Relaxed point defects in ZnCd3Te4 (I-42m)

Each is one defect in a periodic cell, named by the atoms that it adds and removes. Nearby atoms may have rearranged, and its site needn't be the most stable one. Unless it was free, the lattice is the bulk crystal's, which may come from another functional.

One interstitial H atom (Cd18HTe24Zn6, charge +1), loosely relaxed in HSE06:
49
Lattice="3.2041 -9.6123 -6.3957 3.2041 9.6123 -6.3957 9.6123 -3.2041 6.3957" pbc="T T T"
Cd 6.409 -3.233 -9.596
Te 7.816 1.393 -8.205
Te 4.694 -1.717 -7.967
Te 8.091 -4.733 -7.933
Te 11.136 -1.682 -7.895
Te 4.735 4.735 -7.905
H 8.795 2.242 -7.124
Cd 6.406 -6.412 -6.423
Zn 9.6 -3.222 -6.384
Cd 6.273 -0.132 -6.298
Te 8.097 -8.063 -4.871
Te 4.766 -4.709 -4.875
Te 11.133 -4.735 -4.857
Te 14.471 -1.691 -4.878
Te 4.711 8.047 -4.891
Te 8.102 -1.672 -4.848
Te 4.729 1.689 -4.847
Te 11.185 1.65 -4.816
Te 8.055 4.771 -4.821
Cd 6.523 -9.748 -3.327
Cd 3.094 -6.282 -3.316
Cd 9.658 -6.443 -3.195
Cd 6.384 -3.153 -3.192
Cd 12.796 -3.204 -3.204
Cd 3.183 0.012 -3.202
Cd 9.581 0.014 -3.158
Cd 6.411 3.17 -3.159
Te 7.993 -4.826 -1.583
Te 11.312 -7.952 -1.533
Te 4.88 -1.49 -1.537
Te 11.306 -1.508 -1.549
Te 1.521 1.528 -1.533
Te 7.945 1.536 -1.497
Te 11.289 4.882 -1.529
Cd 9.633 -9.608 -0.036
Zn 12.809 -6.412 0.006
Cd 3.218 -3.176 -0.047
Cd 9.653 -3.159 0.004
Zn 6.416 0.002 0.016
Zn 12.81 -0.003 0.009
Cd 9.626 3.218 0.016
Zn 6.816 -6.001 0.373
Te 11.289 -4.88 1.53
Te 7.932 -1.537 1.538
Te 11.288 1.518 1.531
Cd 9.646 -6.383 3.234
Cd 6.42 -3.177 3.237
Cd 9.618 -0.012 3.184
Zn 9.614 -3.197 6.388

One interstitial H atom (Cd18HTe24Zn6, atomic moments summing to 0.6 μB), loosely relaxed in HSE06:
49
Lattice="3.2041 -9.6123 -6.3957 3.2041 9.6123 -6.3957 9.6123 -3.2041 6.3957" pbc="T T T"
Cd 6.41 -3.207 -9.594
Te 7.695 1.283 -8.307
Te 4.661 -1.741 -7.955
Te 8.079 -4.731 -7.925
Te 11.099 -1.649 -7.913
Te 4.794 4.707 -7.904
H 8.839 2.379 -7.127
Cd 6.406 -6.405 -6.391
Zn 9.597 -3.205 -6.39
Zn 3.223 3.206 -6.39
Cd 6.286 -0.119 -6.339
Te 8.097 -8.067 -4.855
Te 11.128 -4.735 -4.866
Te 14.414 -1.691 -4.949
Te 4.719 8 -4.947
Te 4.754 -4.711 -4.848
Te 8.097 -1.664 -4.844
Te 4.751 1.694 -4.839
Te 11.235 1.698 -4.757
Te 8.122 4.81 -4.765
Cd 6.445 -9.725 -3.335
Cd 3.099 -6.374 -3.335
Cd 9.614 -6.39 -3.172
Cd 6.433 -3.19 -3.166
Cd 12.811 -3.204 -3.212
Cd 3.219 0.02 -3.181
Cd 9.626 0.026 -3.189
Cd 6.438 3.224 -3.182
Te 11.278 -7.946 -1.533
Te 8.003 -4.814 -1.502
Te 4.904 -1.506 -1.529
Te 11.322 -1.505 -1.544
Te 1.531 1.534 -1.523
Te 7.949 1.537 -1.524
Te 11.299 4.884 -1.523
Cd 9.563 -9.572 -0.025
Zn 12.791 -6.432 0.016
Cd 3.28 -3.23 -0.018
Cd 9.67 -3.152 0.018
Zn 0.003 0 -0.002
Zn 6.424 0.016 0.014
Cd 9.622 3.213 0.007
Zn 6.591 -6.247 0.204
Te 7.951 -1.509 1.548
Te 11.297 1.523 1.528
Te 11.313 -4.865 1.556
Cd 9.627 0.012 3.204
Cd 9.696 -6.386 3.28
Cd 6.438 -3.132 3.274

One interstitial H atom (Cd18HTe24Zn6, charge -1), relaxed in HSE06:
49
Lattice="3.2041 -9.6123 -6.3957 3.2041 9.6123 -6.3957 9.6123 -3.2041 6.3957" pbc="T T T"
Cd 6.386 -3.233 -9.635
Cd 9.474 0.044 -9.528
Cd 6.444 3.061 -9.537
Te 4.714 -1.701 -7.973
Te 11.105 -1.691 -7.978
Te 4.72 4.687 -7.964
Te 8.054 -4.76 -7.948
Te 8.188 1.785 -7.818
Cd 6.445 0.046 -6.554
Cd 6.373 -6.442 -6.428
Zn 9.596 -3.204 -6.422
Cd 12.798 -0.043 -6.447
Te 8.01 -8.147 -4.893
Te 4.668 -4.813 -4.892
Te 11.117 -4.762 -4.901
Te 8.025 -1.687 -4.924
Te 14.463 -1.702 -4.88
Te 4.706 1.613 -4.91
Te 11.119 1.55 -4.864
Te 7.955 4.737 -4.878
Te 4.711 8.074 -4.877
Cd 9.595 -6.484 -3.287
Cd 6.337 -3.222 -3.293
Cd 9.572 6.359 -3.258
Cd 12.767 -3.217 -3.215
Cd 9.567 -0.086 -3.195
Cd 3.17 -0.043 -3.245
Cd 12.772 3.137 -3.248
Cd 6.347 3.153 -3.233
Te 7.925 -4.897 -1.71
Te 11.268 -7.957 -1.57
Te 4.862 -1.549 -1.574
Te 1.493 1.487 -1.575
Te 7.908 1.51 -1.568
Te 11.267 4.85 -1.552
Te 11.246 -1.583 -1.507
Cd 3.149 -3.203 -0.056
Zn 12.821 -6.44 -0.026
Cd 9.509 -3.323 0.011
Zn 6.378 -0.001 -0.027
Zn 12.808 -0.025 -0.026
Cd 9.601 3.183 -0.029
Zn 12.779 6.375 -0.009
Zn 7.151 -5.659 0.709
Te 11.295 -4.95 1.504
Te 7.889 -1.519 1.498
Te 11.262 1.492 1.508
H 8.078 -4.716 1.623
Cd 9.573 -0.033 3.162
